Relaxed point defects in TiNb3C4 (Cmmm)

Each is one defect in a periodic cell, named by the atoms that it adds and removes. Nearby atoms may have rearranged, and its site needn't be the most stable one. Unless it was free, the lattice is the bulk crystal's, which may come from another functional.

One interstitial H atom (C24HNb18Ti6), relaxed in r2SCAN with the lattice free:
49
Lattice="-0.0095 -8.9087 0.0002 -3.133 13.3598 -6.3032 12.5653 -26.7127 6.3011" pbc="T T T"
C -1.554 -0.019 -4.718
Nb -1.589 2.219 -4.728
C -1.603 4.437 -4.732
Nb -1.577 6.654 -4.726
Nb 3.126 0.006 -3.161
C -0.002 2.197 -3.153
C -0.006 -2.225 -3.147
Ti -0.015 -0.013 -3.133
Nb -0.011 4.439 -3.148
Nb 4.75 -11.019 -1.584
C 4.747 -8.91 -1.583
Nb 1.568 -6.684 -1.582
Nb 4.712 -6.743 -1.578
C 1.592 -4.468 -1.582
C 4.734 -4.488 -1.579
H 3.769 -3.912 -1.58
Nb 1.578 -2.246 -1.585
C 1.539 -0.013 -1.581
Ti 6.294 -17.808 -0.012
Nb 9.414 -17.819 0.003
C 6.273 -15.609 -0.008
Nb 6.304 -13.376 0.002
C 3.133 -11.169 -0.007
C 6.283 -11.119 -0.012
Nb 3.129 -8.907 0.01
C -0.011 -6.718 -0.006
C 3.131 -6.668 0.003
C -0.005 -2.22 -0.005
Ti -0.001 -0.014 -0.01
Ti 3.069 -13.413 0.116
C 7.868 -22.275 1.571
Nb 7.834 -20.057 1.565
C 7.815 -17.824 1.562
Nb 4.693 -15.592 1.573
Nb 7.839 -15.589 1.578
C 4.673 -13.377 1.58
Nb 4.695 -11.158 1.557
C 4.728 -8.922 1.56
Ti 6.223 -17.867 3.028
C 9.418 -24.472 3.144
Ti 9.424 -22.262 3.131
C 9.414 -20.063 3.148
C 6.268 -20.029 3.141
Nb 9.441 -17.823 3.114
C 6.279 -15.62 3.15
Nb 10.992 -28.952 4.727
C 11.008 -26.725 4.725
Nb 10.989 -24.497 4.724
C 10.974 -22.269 4.722
